Relaxed structures: Fm-3m CaS(100) on P4/nmm LaSF(101)

2 cells of CaS(100) on 1 of LaSF(101), with [011] along [010]; the film is strained by +0.5% and −0.2% in the plane and +0.2% along its normal. The learned potential PET-MAD placed the film on the substrate, for up to three pairs of terminations. DFT then relaxed up to 6 Å on each side of the interface, with the rest of the substrate held and the rest of the film rigid, and the same atoms of each slab alone.

The interface (14 Ca, 12 F, 12 La and 26 S atoms), relaxed in r2SCAN+rVV10:
64
Lattice="4.0386 0 0 0 8.023 0 0 0 53.76" pbc="T T F"
S 2.026 1.739 7.218
F 2.014 5.128 7.677
La 0.004 3.432 8.348
La 2.018 7.359 8.694
F 4.035 6.023 9.259
S 4.038 0.999 9.999
S 2.02 3.841 10.604
F 2.02 6.922 11.172
La 0 5.497 11.95
La 2.02 1.307 12.125
F 0 7.914 12.921
S 0 2.993 13.451
S 2.019 5.829 14.136
F 2.019 0.908 14.666
La 0 7.556 15.467
La 2.019 3.299 15.61
F 0 1.924 16.411
S 0 5.026 16.941
S 2.019 7.862 17.626
F 2.019 2.941 18.156
La 0 1.566 18.957
La 2.019 5.332 19.099
F 0 3.957 19.9
S 0 7.059 20.43
S 2.019 1.872 21.115
F 2.019 4.974 21.645
La 0 3.58 22.445
La 2.019 7.378 22.598
F 4.038 6.006 23.403
S 4.038 0.999 23.996
S 2.019 3.939 24.535
F 2.018 6.934 25.405
La 4.038 5.618 25.881
La 2.018 1.405 26.227
S 4.037 3.131 27.015
F 4.037 7.802 27.111
S 2.017 5.57 29.263
Ca 4.036 7.562 29.443
S 2.017 1.475 29.478
Ca 4.036 3.522 29.585
Ca 2.016 1.496 32.291
S 4.036 3.532 32.336
Ca 2.016 5.545 32.26
S 4.036 7.518 32.296
S 2.016 1.512 35.132
Ca 4.036 3.518 35.132
S 2.016 5.524 35.132
Ca 4.036 7.53 35.132
Ca 2.016 1.512 37.98
S 4.036 3.518 37.98
Ca 2.016 5.524 37.98
S 4.036 7.53 37.98
S 2.016 1.512 40.828
Ca 4.036 3.518 40.828
S 2.016 5.524 40.828
Ca 4.036 7.53 40.828
S 4.036 3.517 43.649
S 4.036 7.529 43.649
Ca 2.018 1.512 43.684
Ca 2.018 5.523 43.684
Ca 0 3.515 46.44
Ca 0 7.527 46.44
S 2.019 1.51 46.522
S 2.019 5.522 46.522

The strained slab of Fm-3m CaS(100) alone (14 Ca and 14 S atoms), relaxed in r2SCAN+rVV10:
28
Lattice="4.0386 0 0 0 8.023 0 0 0 30.24" pbc="T T F"
S 2.015 1.504 6.576
S 2.015 5.516 6.576
Ca 4.034 3.51 6.67
Ca 4.034 7.521 6.67
Ca 2.014 1.505 9.424
S 4.033 3.511 9.445
Ca 2.014 5.516 9.424
S 4.033 7.522 9.445
S 2.014 1.507 12.273
Ca 4.033 3.512 12.273
S 2.014 5.518 12.273
Ca 4.033 7.524 12.273
Ca 2.014 1.507 15.121
S 4.033 3.512 15.121
Ca 2.014 5.518 15.121
S 4.033 7.524 15.121
S 2.014 1.507 17.969
Ca 4.033 3.512 17.969
S 2.014 5.518 17.969
Ca 4.033 7.524 17.969
Ca 2.016 1.506 20.824
S 4.033 3.512 20.79
Ca 2.016 5.517 20.824
S 4.033 7.523 20.79
Ca 4.036 3.51 23.581
Ca 4.036 7.521 23.581
S 2.017 1.505 23.663
S 2.017 5.516 23.663
